Relaxed structures: Fm-3m Li2S(110) on Fm-3m BaO(100)

2 cells of Li2S(110) on 3 of BaO(100), with [1-10] along [011]; the film is strained by +3.4% and −2.5% in the plane and −0.1% along its normal. The learned potential PET-MAD placed the film on the substrate, for up to three pairs of terminations. DFT then relaxed up to 6 Å on each side of the interface, with the rest of the substrate held and the rest of the film rigid, and the same atoms of each slab alone.

The interface (21 Ba, 36 Li, 21 O and 18 S atoms), relaxed in r2SCAN+rVV10:
96
Lattice="3.9007 0 0 0 11.702 0 0 0 50.4" pbc="T T F"
Ba 3.9 3.9 7.591
Ba 3.9 7.8 7.591
Ba 3.9 11.701 7.591
O 1.946 1.942 7.729
O 1.946 5.843 7.729
O 1.946 9.743 7.729
O 3.893 0.004 10.263
Ba 1.953 1.954 10.321
O 3.893 3.905 10.263
Ba 1.953 5.855 10.321
O 3.893 7.806 10.263
Ba 1.953 9.755 10.321
Ba 0 0 13.101
O 1.95 1.95 13.101
Ba 0 3.901 13.101
O 1.95 5.851 13.101
Ba 0 7.801 13.101
O 1.95 9.752 13.101
O 0 0 15.859
Ba 1.95 1.95 15.859
O 0 3.901 15.859
Ba 1.95 5.851 15.859
O 0 7.801 15.859
Ba 1.95 9.752 15.859
Ba 0 0 18.617
O 1.95 1.95 18.617
Ba 0 3.901 18.617
O 1.95 5.851 18.617
Ba 0 7.801 18.617
O 1.95 9.752 18.617
Ba 1.955 5.852 21.314
Ba 1.953 1.942 21.424
O 0.002 3.873 21.354
O 0.002 7.835 21.357
Ba 1.952 9.766 21.425
O 0.002 0.008 21.491
O 1.954 5.857 23.92
Ba 0.007 3.978 24.075
Ba 0.003 7.726 24.073
Ba 0.001 0.008 24.214
O 1.951 1.887 24.177
O 1.951 9.829 24.157
Li 1.951 2.018 26.119
Li 1.95 9.71 26.078
S 3.9 3.17 27.01
S 3.9 8.608 26.999
Li 1.949 4.396 27.297
Li 1.949 7.389 27.308
S 1.947 0.047 28.681
Li 3.897 1.474 28.727
Li 3.897 10.322 28.715
Li 3.898 4.433 29.098
S 1.948 5.894 29.075
Li 3.898 7.356 29.1
Li 1.946 1.45 30.814
Li 1.946 10.345 30.809
S 3.897 2.934 30.932
S 3.897 8.86 30.928
Li 1.946 4.372 31.02
Li 1.946 7.422 31.02
S 1.946 0.046 32.926
Li 3.896 1.519 32.925
Li 3.897 4.425 32.926
S 1.946 5.897 32.926
Li 3.896 7.37 32.925
Li 3.897 10.276 32.926
Li 1.947 1.5 34.925
S 3.896 2.972 34.925
Li 1.945 4.444 34.924
Li 1.947 7.351 34.925
S 3.896 8.823 34.925
Li 1.945 10.295 34.924
S 1.946 0.046 36.924
Li 3.896 1.519 36.923
Li 3.897 4.425 36.924
S 1.946 5.897 36.924
Li 3.896 7.37 36.923
Li 3.897 10.276 36.924
Li 1.947 1.502 38.913
S 3.897 2.971 38.889
Li 1.947 4.442 38.911
Li 1.947 7.353 38.913
S 3.897 8.822 38.889
Li 1.947 10.293 38.911
Li 3.895 1.534 40.894
Li 3.898 4.408 40.893
Li 3.895 7.385 40.894
Li 3.898 10.259 40.893
S 1.947 0.046 40.954
S 1.947 5.897 40.954
Li 1.948 1.665 42.811
S 3.899 2.971 42.848
Li 1.947 4.276 42.809
Li 1.948 7.516 42.811
S 3.899 8.822 42.848
Li 1.947 10.127 42.809

The strained slab of Fm-3m Li2S(110) alone (36 Li and 18 S atoms), relaxed in r2SCAN+rVV10:
54
Lattice="3.9007 0 0 0 11.702 0 0 0 30.24" pbc="T T F"
Li 1.947 1.666 7.236
S 3.898 2.973 7.199
Li 1.946 4.278 7.239
Li 1.945 7.518 7.232
S 3.897 8.824 7.198
Li 1.945 10.13 7.242
S 1.945 0.048 9.092
Li 3.896 4.416 9.149
S 1.945 5.899 9.091
Li 3.893 7.383 9.15
Li 3.895 1.533 9.151
Li 3.897 10.263 9.15
Li 1.943 1.503 11.133
Li 1.944 4.444 11.134
Li 1.945 7.355 11.132
Li 1.944 10.297 11.133
S 3.895 2.973 11.155
S 3.896 8.825 11.155
S 1.943 0.048 13.12
Li 3.893 1.52 13.119
Li 3.895 4.427 13.12
S 1.943 5.899 13.12
Li 3.893 7.371 13.119
Li 3.895 10.278 13.12
Li 1.944 1.501 15.119
S 3.894 2.973 15.119
Li 1.942 4.446 15.118
Li 1.944 7.352 15.119
S 3.894 8.824 15.119
Li 1.942 10.297 15.118
S 1.943 0.048 17.118
Li 3.893 1.52 17.117
Li 3.895 4.427 17.118
S 1.943 5.899 17.118
Li 3.893 7.371 17.117
Li 3.895 10.278 17.118
Li 1.944 1.503 19.107
S 3.895 2.973 19.084
Li 1.945 4.444 19.105
Li 1.944 7.354 19.107
S 3.895 8.824 19.084
Li 1.945 10.295 19.105
S 1.944 0.048 21.148
Li 3.892 1.536 21.088
Li 3.895 4.41 21.087
S 1.944 5.899 21.148
Li 3.892 7.387 21.088
Li 3.895 10.261 21.087
Li 1.945 1.667 23.005
S 3.897 2.973 23.042
Li 1.945 4.278 23.003
Li 1.945 7.518 23.005
S 3.897 8.823 23.042
Li 1.945 10.129 23.003
